Relaxed structures from a DFT study of Cd on Zn's site at the I2 stacking fault on (0001) in ZnO (P63mc)

They can include metastable forms and reference structures, such as a clean host or a free molecule. Learned potentials proposed many of the starting structures, and made any amorphous part.

A guest at one site (CdO120Zn119), relaxed in r2SCAN:
240
Lattice="9.7068 -5.6042 0 0 11.2085 0 -1.6178 -0.934 26.0828" pbc="T T T"
O -0.004 -0.003 1.95
O 6.475 -0.003 1.949
O 3.236 5.608 1.949
O 4.852 -2.807 1.953
O 8.086 -2.799 1.952
O 3.236 0.002 1.969
O 1.62 2.8 1.969
O 4.851 2.8 1.968
O 8.092 2.805 1.952
O -0.004 5.605 1.953
O 6.476 5.605 1.952
O 1.619 8.401 1.952
Zn 6.471 -3.737 2.585
Zn 1.611 -0.939 2.575
Zn 4.861 -0.939 2.575
Zn 8.089 -0.935 2.59
Zn -0.008 1.864 2.575
Zn 3.236 1.868 2.607
Zn 6.479 1.864 2.575
Zn 1.617 4.679 2.575
Zn 4.854 4.678 2.575
Zn 8.089 4.67 2.591
Zn 0 7.472 2.585
Zn 3.236 7.472 2.59
O 1.601 -0.945 4.548
O 4.871 -0.945 4.548
O -0.017 1.858 4.548
O 6.489 1.859 4.548
O 1.617 4.69 4.548
O 4.854 4.69 4.548
O 6.471 -3.736 4.558
O 8.09 -0.935 4.566
O 3.236 1.868 4.599
O 8.088 4.669 4.566
O 0 7.472 4.557
O 3.236 7.473 4.566
Zn 4.856 -2.807 5.195
Zn 8.084 -2.802 5.195
Zn 0 -0.001 5.198
Zn 3.236 -0.035 5.154
Zn 6.472 -0.001 5.198
Zn 1.588 2.819 5.154
Zn 4.883 2.819 5.154
Zn 8.094 2.802 5.195
Zn -0.002 5.609 5.195
Zn 3.236 5.605 5.198
Zn 6.474 5.609 5.195
Zn 1.615 8.402 5.195
O 3.236 -0.181 7.112
O 1.461 2.893 7.112
O 5.01 2.892 7.112
O 4.857 -2.837 7.17
O 8.057 -2.788 7.17
O 0.01 0.006 7.179
O 6.461 0.006 7.179
O 8.121 2.816 7.17
O -0.028 5.625 7.17
O 3.236 5.592 7.179
O 6.5 5.625 7.17
O 1.614 8.371 7.17
Zn 6.471 -3.736 7.821
Zn 1.597 -0.98 7.811
Zn 4.875 -0.98 7.811
Zn 8.082 -0.93 7.806
Zn -0.05 1.872 7.811
Cd 3.235 1.868 7.797
Zn 6.521 1.872 7.811
Zn 1.589 4.711 7.811
Zn 4.882 4.711 7.811
Zn 8.096 4.674 7.806
Zn 0 7.472 7.821
Zn 3.236 7.464 7.806
O 6.472 -3.737 9.797
O 1.62 -0.939 9.79
O 4.852 -0.939 9.79
O 8.085 -0.932 9.786
O -0.003 1.872 9.79
O 6.475 1.872 9.79
O 1.613 4.67 9.79
O 4.859 4.67 9.79
O 8.094 4.673 9.786
O 0 7.472 9.797
O 3.236 7.467 9.786
O 3.236 1.868 9.971
Zn 4.85 -2.809 10.426
Zn 8.085 -2.796 10.426
Zn 0.005 0.003 10.42
Zn 6.466 0.003 10.42
Zn 8.093 2.808 10.426
Zn -0.007 5.604 10.426
Zn 3.236 5.598 10.42
Zn 6.479 5.604 10.426
Zn 1.621 8.4 10.426
Zn 3.236 -0.03 10.466
Zn 1.592 2.817 10.466
Zn 4.879 2.816 10.466
O 4.852 -2.809 12.406
O 8.085 -2.799 12.406
O 0.005 0.002 12.402
O 3.236 -0.018 12.443
O 6.467 0.002 12.402
O 1.604 2.81 12.443
O 4.868 2.81 12.443
O 8.094 2.806 12.406
O -0.005 5.605 12.406
O 3.236 5.598 12.402
O 6.477 5.605 12.406
O 1.62 8.4 12.406
Zn 8.095 -4.667 13.037
Zn 6.465 -1.866 13.037
Zn 1.62 0.934 13.048
Zn 4.852 0.934 13.049
Zn 8.084 0.937 13.037
Zn 3.236 3.734 13.049
Zn 1.618 6.531 13.037
Zn 4.855 6.531 13.037
Zn 0.007 9.343 13.037
Zn 3.236 -1.886 13.056
Zn -0.015 3.744 13.056
Zn 6.487 3.744 13.056
O 8.091 -4.669 15.017
O 3.236 -1.877 15.033
O 6.469 -1.868 15.018
O 1.617 0.932 15.03
O 4.855 0.932 15.03
O 8.087 0.935 15.018
O -0.006 3.739 15.033
O 3.236 3.736 15.03
O 6.478 3.739 15.033
O 1.617 6.535 15.017
O 4.855 6.534 15.018
O 0.003 9.34 15.017
Zn 6.472 -3.737 15.647
Zn 0 7.471 15.647
Zn 1.62 -0.936 15.654
Zn 4.852 -0.936 15.654
Zn 8.082 -0.931 15.654
Zn 0 1.869 15.654
Zn 3.236 1.867 15.655
Zn 6.472 1.869 15.654
Zn 1.616 4.669 15.654
Zn 4.856 4.669 15.654
Zn 8.097 4.674 15.654
Zn 3.236 7.462 15.654
O 6.472 -3.737 17.623
O 1.618 -0.936 17.629
O 4.854 -0.936 17.629
O 8.087 -0.934 17.629
O 0 1.867 17.629
O 3.236 1.867 17.63
O 6.472 1.867 17.629
O 1.617 4.669 17.629
O 4.854 4.669 17.629
O 8.092 4.67 17.628
O 0 7.471 17.623
O 3.236 7.469 17.629
Zn 8.089 -4.67 18.256
Zn 3.236 -1.871 18.255
Zn 6.471 -1.87 18.256
Zn 1.618 0.933 18.256
Zn 4.854 0.933 18.256
Zn 8.09 0.934 18.256
Zn -0.001 3.736 18.255
Zn 3.236 3.735 18.256
Zn 6.473 3.736 18.255
Zn 1.617 6.537 18.256
Zn 4.855 6.537 18.256
Zn 0.001 9.338 18.256
O 8.09 -4.671 20.231
O 3.236 -1.869 20.23
O 6.471 -1.869 20.231
O 1.618 0.933 20.231
O 4.853 0.933 20.231
O 8.09 0.933 20.23
O 0 3.735 20.23
O 3.236 3.735 20.231
O 6.473 3.736 20.231
O 1.618 6.537 20.231
O 4.854 6.538 20.23
O 0.001 9.339 20.231
Zn 6.472 -3.738 20.859
Zn 1.619 -0.935 20.859
Zn 4.853 -0.935 20.859
Zn 8.09 -0.935 20.857
Zn 0.001 1.867 20.859
Zn 3.236 1.867 20.859
Zn 6.471 1.867 20.857
Zn 1.618 4.668 20.859
Zn 4.854 4.669 20.857
Zn 8.09 4.67 20.859
Zn 0 7.472 20.859
Zn 3.236 7.472 20.857
O 6.472 -3.738 22.833
O 1.618 -0.934 22.835
O 4.852 -0.934 22.834
O 8.091 -0.935 22.832
O 0.001 1.867 22.835
O 3.235 1.866 22.834
O 6.47 1.866 22.832
O 1.618 4.668 22.834
O 4.852 4.669 22.832
O 8.091 4.67 22.834
O 0 7.473 22.833
O 3.236 7.473 22.832
Zn 8.09 -4.67 23.463
Zn 3.235 -1.869 23.463
Zn 6.472 -1.869 23.457
Zn 1.618 0.933 23.466
Zn 4.853 0.934 23.463
Zn 8.089 0.933 23.459
Zn 0 3.734 23.463
Zn 3.236 3.734 23.463
Zn 6.471 3.735 23.456
Zn 1.618 6.537 23.457
Zn 4.853 6.537 23.459
Zn 0.001 9.34 23.463
O 8.091 -4.669 25.439
O 3.233 -1.868 25.439
O 6.471 -1.869 25.431
O 1.618 0.933 25.442
O 4.852 0.935 25.438
O 8.089 0.933 25.433
O -0.001 3.733 25.439
O 3.237 3.733 25.438
O 6.471 3.735 25.431
O 1.618 6.538 25.431
O 4.854 6.538 25.433
O 0.003 9.34 25.439
Zn 6.47 -3.735 26.061
Zn 1.618 -0.933 26.073
Zn 4.855 -0.935 26.059
Zn 8.087 -0.934 26.061
Zn 0.002 1.867 26.073
Zn 3.235 1.867 26.073
Zn 6.473 1.869 26.061
Zn 1.618 4.671 26.059
Zn 4.856 4.67 26.061
Zn 8.088 4.669 26.059
Zn 0.001 7.469 26.061
Zn 3.235 7.47 26.061

A guest at one site (CdO120Zn119), relaxed in r2SCAN:
240
Lattice="9.7068 -5.6042 0 0 11.2085 0 -1.6178 -0.934 26.0828" pbc="T T T"
Zn 3.236 -0.032 0.035
Zn 1.59 2.818 0.035
Zn 4.881 2.818 0.035
O 4.854 -2.804 1.972
O 8.087 -2.802 1.972
O 0 0 1.971
O 3.236 -0.016 2.007
O 6.472 0 1.971
O 1.604 2.81 2.007
O 4.867 2.81 2.007
O 8.091 2.803 1.972
O -0.001 5.605 1.972
O 3.236 5.605 1.971
O 6.472 5.605 1.972
O 1.618 8.405 1.972
Zn 6.471 -3.736 2.603
Zn 1.609 -0.94 2.615
Zn 4.862 -0.94 2.615
Zn 8.089 -0.934 2.603
Zn -0.009 1.863 2.615
Zn 3.236 1.868 2.591
Zn 6.48 1.863 2.615
Zn 1.617 4.68 2.615
Zn 4.854 4.68 2.615
Zn 8.089 4.67 2.603
Zn 0 7.472 2.603
Zn 3.236 7.473 2.603
O 6.471 -3.736 4.578
O 1.614 -0.936 4.588
O 4.857 -0.936 4.588
O 8.089 -0.934 4.578
O -0.004 1.866 4.588
O 3.236 1.868 4.576
O 6.475 1.866 4.588
O 1.617 4.675 4.588
O 4.854 4.675 4.588
O 8.089 4.67 4.578
O 0 7.473 4.579
O 3.236 7.473 4.578
Zn 4.853 -2.805 5.212
Zn 8.087 -2.8 5.212
Zn -0.002 -0.001 5.215
Zn 3.235 0.002 5.204
Zn 6.473 -0.001 5.215
Zn 1.619 2.801 5.204
Zn 4.852 2.802 5.204
Zn 8.091 2.804 5.212
Zn -0.003 5.606 5.212
Zn 3.235 5.607 5.215
Zn 6.474 5.606 5.212
Zn 1.618 8.404 5.212
O 4.853 -2.803 7.186
O 8.088 -2.801 7.186
O -0.001 0 7.189
O 3.235 0 7.181
O 6.471 0 7.188
O 1.617 2.802 7.181
O 4.853 2.802 7.182
O 8.09 2.803 7.186
O -0.002 5.605 7.186
O 3.235 5.605 7.188
O 6.472 5.605 7.186
O 1.617 8.406 7.186
Zn 6.471 -3.736 7.815
Zn 1.619 -0.933 7.812
Zn 4.851 -0.933 7.812
Zn 8.089 -0.934 7.816
Zn 0 1.869 7.812
Zn 3.235 1.868 7.81
Zn 6.47 1.87 7.811
Zn 1.617 4.669 7.812
Zn 4.854 4.669 7.811
Zn 8.089 4.671 7.816
Zn 0 7.472 7.815
Zn 3.235 7.473 7.816
O 6.47 -3.735 9.789
O 1.617 -0.933 9.788
O 4.851 -0.933 9.787
O 8.088 -0.934 9.79
O 0 1.869 9.788
O 3.235 1.868 9.786
O 6.471 1.87 9.787
O 1.617 4.669 9.787
O 4.854 4.671 9.787
O 8.089 4.671 9.79
O 0 7.472 9.789
O 3.235 7.472 9.79
Zn 4.852 -2.801 10.417
Zn 8.089 -2.802 10.418
Zn 0 0.001 10.419
Zn 3.234 0.001 10.419
Zn 6.469 0.002 10.416
Zn 1.618 2.802 10.419
Zn 4.852 2.802 10.416
Zn 8.089 2.802 10.417
Zn 0 5.603 10.417
Zn 3.235 5.603 10.416
Zn 6.471 5.605 10.417
Zn 1.617 8.408 10.418
O 4.851 -2.801 12.397
O 8.088 -2.802 12.397
O 0 0.001 12.399
O 3.234 0.001 12.399
O 6.469 0.002 12.396
O 1.617 2.802 12.399
O 4.852 2.803 12.395
O 8.09 2.803 12.397
O -0.001 5.603 12.397
O 3.235 5.603 12.396
O 6.471 5.606 12.397
O 1.617 8.407 12.397
Zn 8.089 -4.669 13.03
Zn 3.233 -1.867 13.03
Zn 6.47 -1.867 13.023
Zn 1.617 0.935 13.033
Zn 4.852 0.936 13.029
Zn 8.088 0.934 13.025
Zn -0.001 3.735 13.03
Zn 3.235 3.735 13.029
Zn 6.471 3.737 13.023
Zn 1.617 6.538 13.023
Zn 4.852 6.539 13.025
Zn 0 9.341 13.03
O 8.09 -4.668 15.01
O 3.232 -1.867 15.01
O 6.47 -1.867 15.002
O 1.617 0.935 15.014
O 4.851 0.937 15.01
O 8.088 0.934 15.005
O -0.002 3.734 15.01
O 3.236 3.734 15.01
O 6.47 3.737 15.002
O 1.617 6.538 15.002
O 4.852 6.539 15.005
O 0.002 9.341 15.01
Zn 6.469 -3.734 15.634
Zn 1.617 -0.932 15.646
Zn 4.854 -0.934 15.631
Zn 8.086 -0.933 15.634
Zn 0 1.868 15.646
Zn 3.234 1.868 15.646
Zn 6.472 1.87 15.634
Zn 1.617 4.672 15.631
Zn 4.855 4.671 15.633
Zn 8.087 4.67 15.631
Zn 0 7.471 15.633
Zn 3.234 7.471 15.634
O 6.467 -3.733 17.608
O 1.617 -0.931 17.624
O 4.856 -0.936 17.605
O 8.084 -0.933 17.608
O 0.002 1.867 17.624
O 3.232 1.867 17.624
O 6.474 1.872 17.608
O 1.617 4.675 17.605
O 4.857 4.672 17.608
O 8.085 4.669 17.605
O 0 7.468 17.608
O 3.234 7.468 17.608
Zn 8.08 -4.674 18.231
Zn 3.242 -1.873 18.231
Zn 6.47 -1.868 18.245
Zn 4.86 0.931 18.231
Zn 8.088 0.934 18.24
Zn -0.001 3.745 18.231
Zn 3.235 3.745 18.231
Zn 6.47 3.736 18.245
Zn 1.617 6.539 18.245
Zn 4.853 6.539 18.24
Zn -0.008 9.336 18.231
Zn 1.617 0.934 18.263
O 8.071 -4.679 20.204
O 3.252 -1.878 20.204
O 6.472 -1.869 20.221
O 4.87 0.925 20.204
O 8.089 0.934 20.213
O 6.47 3.736 20.221
O -0.001 3.756 20.204
O 3.236 3.756 20.204
O 1.617 6.54 20.221
O 4.853 6.538 20.213
O -0.017 9.33 20.204
O 1.617 0.934 20.254
Zn 1.617 -0.968 20.81
Zn -0.03 1.885 20.81
Zn 3.265 1.885 20.81
Zn 6.466 -3.736 20.85
Zn 4.854 -0.935 20.853
Zn 8.086 -0.929 20.85
Zn 6.476 1.868 20.85
Zn 1.617 4.671 20.853
Zn 4.856 4.675 20.85
Zn 8.088 4.67 20.853
Zn -0.003 7.468 20.85
Zn 3.238 7.468 20.85
O 6.439 -3.722 22.826
O 1.617 -1.115 22.768
O 4.843 -0.929 22.834
O 8.06 -0.914 22.826
O 6.503 1.882 22.826
O -0.156 1.958 22.768
O 3.391 1.958 22.768
O 1.617 4.659 22.834
O 4.881 4.691 22.826
O 8.098 4.675 22.834
O -0.004 7.437 22.826
O 3.239 7.437 22.826
Zn 8.038 -4.667 23.466
Zn 3.257 -1.914 23.466
Zn 6.464 -1.865 23.463
Cd 1.617 0.934 23.455
Zn 4.903 0.938 23.466
Zn 8.089 0.934 23.475
Zn 6.477 3.74 23.463
Zn -0.029 3.777 23.466
Zn 3.264 3.777 23.466
Zn 1.617 6.53 23.463
Zn 4.853 6.538 23.475
Zn -0.022 9.294 23.466
O 8.086 -4.668 25.445
O 3.235 -1.872 25.445
O 6.468 -1.866 25.443
O 4.857 0.936 25.445
O -0.004 3.738 25.445
O 3.24 3.737 25.445
O 6.474 3.738 25.443
O 1.618 6.534 25.443
O 0.001 9.336 25.445
O 8.089 0.934 25.452
O 4.853 6.538 25.452
O 1.618 0.934 25.631
Zn 6.468 -3.732 26.08
Zn -1.614 -0.932 26.076
Zn 4.85 -0.932 26.076
Zn 8.083 -0.933 26.08
Zn 6.475 1.872 26.08
Zn 1.618 4.666 26.076
Zn 4.859 4.671 26.08
Zn 0.002 7.467 26.08
Zn 3.234 7.467 26.08

A guest at one site (CdO120Zn119), relaxed in r2SCAN:
240
Lattice="9.7068 -5.6042 0 0 11.2085 0 -1.6178 -0.934 26.0828" pbc="T T T"
Zn 6.471 0 -0.001
Zn 3.236 5.604 -0.001
O 4.857 -2.804 1.967
O 8.09 -2.798 1.968
O 3.239 -0.003 1.968
O 6.471 0 1.976
O 1.617 2.806 1.968
O 4.85 2.8 1.967
O 8.085 2.801 1.968
O 0 5.608 1.967
O 3.236 5.604 1.976
O 6.468 5.602 1.968
O 1.622 8.405 1.968
O 0 0 2.155
Zn 6.475 -3.738 2.6
Zn 1.645 -0.95 2.641
Zn 4.857 -0.938 2.604
Zn 8.091 -0.929 2.604
Zn 0 1.9 2.641
Zn 3.232 1.866 2.6
Zn 6.466 1.867 2.604
Zn 1.616 4.675 2.604
Zn 4.85 4.666 2.604
Zn 8.061 4.654 2.641
Zn 0 7.477 2.6
Zn 3.241 7.472 2.604
O 6.471 -3.736 4.577
O 1.632 -0.942 4.613
O 4.855 -0.934 4.579
O 8.089 -0.932 4.579
O 0 1.884 4.613
O 3.236 1.868 4.577
O 6.47 1.867 4.579
O 1.618 4.672 4.579
O 4.852 4.67 4.579
O 8.075 4.662 4.613
O 0 7.472 4.577
O 3.237 7.471 4.579
Zn 4.853 -2.802 5.21
Zn 8.081 -2.796 5.221
Zn 0 0 5.198
Zn 3.245 0.005 5.221
Zn 6.472 0 5.21
Zn 1.627 2.808 5.221
Zn 4.854 2.803 5.21
Zn 8.089 2.792 5.221
Zn 0 5.604 5.21
Zn 3.236 5.604 5.21
Zn 6.462 5.609 5.221
Zn 1.619 8.396 5.221
O 4.853 -2.802 7.185
O 8.085 -2.8 7.194
O 0 0 7.182
O 3.24 0.002 7.195
O 6.471 0 7.185
O 1.622 2.805 7.194
O 4.854 2.802 7.185
O 8.089 2.798 7.195
O 0 5.604 7.185
O 3.236 5.604 7.185
O 6.467 5.606 7.195
O 1.618 8.402 7.194
Zn 6.469 -3.735 7.822
Zn 1.617 -0.933 7.811
Zn 4.856 -0.935 7.818
Zn 8.089 -0.931 7.818
Zn 0 1.867 7.811
Zn 3.238 1.87 7.821
Zn 6.469 1.867 7.818
Zn 1.618 4.673 7.818
Zn 4.851 4.669 7.818
Zn 8.091 4.671 7.811
Zn 0 7.47 7.822
Zn 3.238 7.471 7.818
O 6.471 -3.736 9.795
O 1.618 -0.934 9.788
O 4.855 -0.935 9.793
O 8.09 -0.933 9.792
O 0.001 1.868 9.788
O 3.237 1.869 9.795
O 6.471 1.868 9.793
O 1.618 4.672 9.793
O 4.853 4.67 9.793
O 8.089 4.67 9.788
O 0 7.472 9.795
O 3.237 7.472 9.792
Zn 4.853 -2.802 10.424
Zn 8.091 -2.802 10.42
Zn 0 0 10.418
Zn 3.235 -0.001 10.42
Zn 6.472 0 10.423
Zn 1.617 2.802 10.42
Zn 4.854 2.803 10.424
Zn 8.089 2.804 10.42
Zn 0 5.604 10.424
Zn 3.236 5.605 10.423
Zn 6.472 5.603 10.42
Zn 1.618 8.408 10.42
O 4.853 -2.802 12.403
O 8.09 -2.803 12.4
O 0 0 12.398
O 3.236 0 12.4
O 6.472 0 12.402
O 1.618 2.802 12.4
O 4.854 2.803 12.403
O 8.089 2.803 12.401
O 0 5.604 12.403
O 3.236 5.605 12.402
O 6.472 5.604 12.401
O 1.617 8.407 12.4
Zn 8.09 -4.671 13.031
Zn 3.235 -1.867 13.031
Zn 6.472 -1.869 13.031
Zn 1.617 0.934 13.03
Zn 4.854 0.934 13.031
Zn 8.089 0.935 13.032
Zn 0 3.735 13.031
Zn 3.236 3.737 13.031
Zn 6.472 3.737 13.033
Zn 1.617 6.54 13.031
Zn 4.855 6.538 13.032
Zn 0 9.341 13.031
O 8.089 -4.671 15.011
O 3.235 -1.867 15.011
O 6.471 -1.87 15.011
O 1.617 0.933 15.011
O 4.855 0.934 15.011
O 8.089 0.936 15.013
O 0 3.735 15.011
O 3.236 3.737 15.011
O 6.472 3.737 15.013
O 1.617 6.539 15.011
O 4.855 6.537 15.013
O -0.001 9.341 15.011
Zn 6.473 -3.737 15.642
Zn 1.617 -0.934 15.641
Zn 4.854 -0.934 15.637
Zn 8.089 -0.934 15.636
Zn -0.001 1.867 15.641
Zn 3.236 1.868 15.635
Zn 6.471 1.869 15.642
Zn 1.618 4.671 15.637
Zn 4.854 4.669 15.642
Zn 8.089 4.67 15.645
Zn 0 7.474 15.642
Zn 3.236 7.473 15.636
O 6.474 -3.737 17.617
O 1.616 -0.936 17.617
O 4.853 -0.934 17.612
O 8.089 -0.934 17.61
O -0.003 1.867 17.617
O 3.235 1.868 17.609
O 6.47 1.871 17.618
O 1.618 4.67 17.612
O 4.855 4.668 17.618
O 8.089 4.67 17.62
O 0.001 7.475 17.617
O 3.236 7.472 17.61
Zn 3.237 -1.87 18.24
Zn 6.472 -1.866 18.24
Zn 1.619 0.935 18.238
Zn 4.851 0.934 18.24
Zn 8.089 0.933 18.238
Zn -0.001 3.738 18.24
Zn 3.234 3.734 18.24
Zn 1.62 6.538 18.24
Zn 4.852 6.539 18.238
Zn 8.089 -4.672 18.252
Zn 6.473 3.737 18.252
Zn -0.001 9.341 18.252
O 8.089 -4.673 20.23
O 3.239 -1.871 20.214
O 6.473 -1.864 20.214
O 1.621 0.936 20.211
O 4.849 0.933 20.214
O 8.089 0.93 20.211
O -0.001 3.741 20.214
O 3.233 3.733 20.214
O 6.474 3.738 20.23
O 1.622 6.537 20.214
O 4.85 6.54 20.211
O -0.002 9.342 20.23
Zn 6.464 -3.731 20.837
Zn 1.626 -0.93 20.837
Zn 4.854 -0.934 20.846
Zn 0.007 1.873 20.837
Zn 6.471 1.86 20.837
Zn 1.618 4.67 20.846
Zn 4.846 4.674 20.837
Zn 0.001 7.464 20.837
Zn 8.089 -0.934 20.852
Zn 3.236 1.868 20.852
Zn 8.089 4.67 20.869
Zn 3.236 7.473 20.852
O 6.455 -3.726 22.81
O 1.635 -0.925 22.81
O 4.853 -0.934 22.819
O 8.089 -0.935 22.827
O 6.471 1.849 22.81
O 0.017 1.878 22.81
O 3.237 1.869 22.827
O 1.618 4.67 22.819
O 4.836 4.679 22.81
O 0.001 7.453 22.81
O 3.234 7.473 22.827
O 8.089 4.67 22.86
Zn 8.089 -4.636 23.416
Zn 6.442 3.719 23.416
Zn 0.03 9.323 23.416
Zn 3.241 -1.868 23.457
Zn 6.469 -1.863 23.456
Zn 1.619 0.935 23.46
Zn 4.851 0.93 23.456
Zn 8.089 0.933 23.46
Zn 0.003 3.741 23.457
Zn 3.23 3.736 23.456
Zn 1.621 6.534 23.456
Zn 4.852 6.539 23.46
O 8.089 -4.49 25.374
O 3.268 -1.882 25.432
O 6.468 -1.833 25.432
O 1.608 0.929 25.44
O 4.825 0.913 25.432
O 8.089 0.945 25.44
O 6.315 3.646 25.374
O 3.204 3.722 25.432
O 0.004 3.771 25.432
O 1.646 6.518 25.432
O 4.863 6.533 25.44
O 0.156 9.25 25.374
Zn 3.242 -3.74 26.069
Zn 6.45 -3.691 26.072
Zn 1.668 -0.938 26.072
Zn 6.443 1.827 26.072
Zn 0.022 1.914 26.072
Zn 3.229 1.864 26.069
Zn -1.618 4.678 26.069
Zn 4.803 4.666 26.072
Cd 8.089 4.67 26.062
Zn 0.029 7.431 26.072
